Relaxed surfaces of NaAlPo2 (I-42d)

Miller indices refer to the conventional cell with roughly a = 7.3 Å, c = 10.8 Å. A slab's termination, or an adsorbate's site, needn't be the most stable one. Unless it was free, the lattice is the bulk crystal's, which may come from another functional.

A (101) slab (6 Al, 6 Na and 12 Po atoms), relaxed in r2SCAN with the first 12 atoms held:
24
Lattice="7.3829 0 0 -3.6915 6.5609 0 0 0 32.0508" pbc="T T F"
Po 1.463 4.401 11.671
Na 3.691 2.242 12.434
Po -1.846 6.428 13.513
Al 0 4.484 13.96
Po 5.92 2.324 14.723
Al 0 0.165 15.486
Po 1.846 4.782 15.932
Na 3.691 2.407 17.012
Po 1.463 0.247 17.774
Na 0 4.649 18.537
Po 5.537 2.274 19.617
Al 0 0.33 20.063
Po 2.099 4.316 7.529
Po -1.504 6.48 8.39
Al 3.39 2.272 8.575
Al 0.074 4.464 9.33
Po 5.742 2.332 9.787
Na 3.786 6.302 10.732
Po 2.244 4.706 20.864
Al 3.754 2.542 21.746
Po 1.866 0.555 22.017
Na -0.546 4.044 22.274
Na 6.467 0.067 23.593
Po 4.804 2.709 24.15

A (110) slab (6 Al, 6 Na and 12 Po atoms), relaxed in r2SCAN:
24
Lattice="7.5281 0 0 -0.2876 7.5226 0 0 0 28.4128" pbc="T T F"
Po 0.24 6.508 7.027
Na 3.367 6.062 7.492
Po 4.775 3.107 7.969
Al 7.112 4.391 8.32
Na 0.281 0.028 10.032
Po 1.048 3.142 10.173
Al 3.696 3.855 10.355
Po 4.404 6.478 10.581
Po 4.468 2.692 12.668
Al 3.854 0.065 12.931
Na 7.342 3.946 12.987
Po 0.947 6.895 13.114
Po 4.711 6.895 15.299
Na 3.578 3.946 15.426
Al 0.09 0.065 15.481
Po 0.704 2.692 15.745
Po 0.64 6.478 17.832
Al -0.069 3.855 18.058
Po 4.812 3.142 18.24
Na 4.045 0.028 18.381
Al 3.348 4.391 20.093
Po 1.011 3.107 20.444
Na 7.131 6.062 20.921
Po 4.004 6.508 21.386

A (101) slab (12 Al, 12 Na and 24 Po atoms), relaxed in r2SCAN with the first 26 atoms held:
48
Lattice="7.5281 0 0 -0.2876 12.8687 0 0 0 33.1303" pbc="T T F"
Al 3.764 6.353 11.988
Al -0.144 12.788 11.988
Po 6.883 2.481 12.434
Po 2.975 8.915 12.434
Na 3.908 2.037 13.513
Na 0 8.471 13.513
Po 3.119 5.038 14.276
Po 6.739 11.473 14.276
Na 0.144 4.155 15.039
Na 3.764 10.589 15.039
Po 2.887 0.494 16.119
Po 6.507 6.928 16.119
Al 3.908 6.273 16.565
Al 0 12.707 16.565
Po 6.651 2.172 17.328
Po 2.743 8.606 17.328
Al 4.052 1.956 18.091
Al 0.144 8.39 18.091
Po 3.262 4.518 18.537
Po 6.883 10.952 18.537
Na 0.288 4.074 19.617
Na 3.908 10.508 19.617
Po 3.406 0.641 20.38
Po 7.026 7.075 20.38
Na 4.052 6.192 21.143
Na 0.144 12.626 21.143
Po 7.061 3.008 8.008
Po 2.575 10.296 7.992
Na 1.008 0.148 8.388
Na 1.103 8.019 9.546
Na 4.554 2.336 9.668
Po 2.634 4.99 9.96
Po 6.321 11.066 10.174
Al 0.063 4.12 10.33
Al 3.582 10.715 10.376
Po 2.79 0.164 11.402
Po 6.422 6.424 11.37
Po 6.716 2.533 22.346
Po 2.742 8.983 22.351
Al 3.987 2.108 22.583
Al 0.042 8.419 22.702
Al 0.38 4.909 22.974
Po 2.987 4.441 23.549
Po 6.571 10.857 23.515
Al 3.922 11.051 23.457
Po 6.833 6.703 24.612
Po 3.485 0.396 24.734
Na 0.288 0.843 24.759

A (102) slab (10 Al, 10 Na and 20 Po atoms), relaxed in r2SCAN with the first 8 atoms held:
40
Lattice="7.3829 0 0 0 18.3222 0 0 0 24.0156" pbc="T T F"
Po 5.537 14.971 11.781
Po 5.92 0.921 12.008
Al 0 3.211 12.008
Na 0 7.792 12.008
Po 5.154 10.082 12.008
Na 0 12.372 12.008
Al 0 16.953 12.008
Po 5.537 5.193 12.235
Po 4.896 3.028 7.341
Po 4.89 16.534 7.547
Po 5.916 7.02 7.602
Po 5.771 11.39 8.017
Na 6.963 0.7 8.282
Al 6.649 4.559 8.402
Al 7.119 9.185 8.551
Na 7.148 14.676 8.591
Na 3.872 0.957 9.467
Na 3.674 5.781 9.554
Po 2.119 8.723 9.559
Po 1.399 3.617 9.691
Al 3.821 15.452 9.682
Al 3.772 10.916 9.808
Po 2.307 13.15 9.823
Po 1.674 17.167 9.936
Po 1.674 2.997 14.08
Po 2.307 7.014 14.193
Al 3.772 9.248 14.208
Al 3.821 4.712 14.333
Po 1.399 16.547 14.324
Na 3.872 0.885 14.548
Po 2.119 11.441 14.457
Na 3.674 14.383 14.461
Na 7.148 5.488 15.425
Al 7.119 10.979 15.465
Al 6.649 15.606 15.614
Na 6.963 1.142 15.734
Po 5.771 8.774 15.999
Po 5.916 13.144 16.414
Po 4.89 3.63 16.469
Po 4.896 17.136 16.674

A (211) slab (8 Al, 8 Na and 16 Po atoms), relaxed in r2SCAN with the first 13 atoms held:
32
Lattice="7.5281 0 0 -3.3327 12.433 0 0 0 27.2237" pbc="T T F"
Po -2.543 12.254 11.291
Na 0.288 6.827 11.358
Po 4.841 7.971 11.589
Al 0.144 2.318 12.148
Po 5.073 3.108 12.215
Al 4.195 10.241 12.938
Po 1.596 10.804 13.496
Na 4.052 5.731 13.727
Po 1.077 6.648 14.45
Na 3.908 1.222 14.517
Po 0.933 2.366 14.748
Al 0.431 9.145 15.307
Po -2.168 9.935 15.374
Na 0.132 5.81 7.88
Po 4.446 5.381 8.031
Po 4.291 1.132 8.083
Na -0.156 1.32 8.635
Po 1.208 8.602 8.791
Al 3.41 7.413 9.422
Al 3.962 3.182 9.685
Po 1.321 3.895 10.264
Na 0.741 11.482 10.432
Al 0.228 4.646 16.063
Po 5.161 5.371 16.71
Po 4.676 0.961 17.606
Al 3.619 3.409 17.61
Na 0.418 1.083 17.712
Po 1.08 9.042 17.954
Na 4.392 8.944 18.237
Al -0.183 11.315 18.527
Po 1.277 4.182 18.553
Po -2.274 11.477 19.971
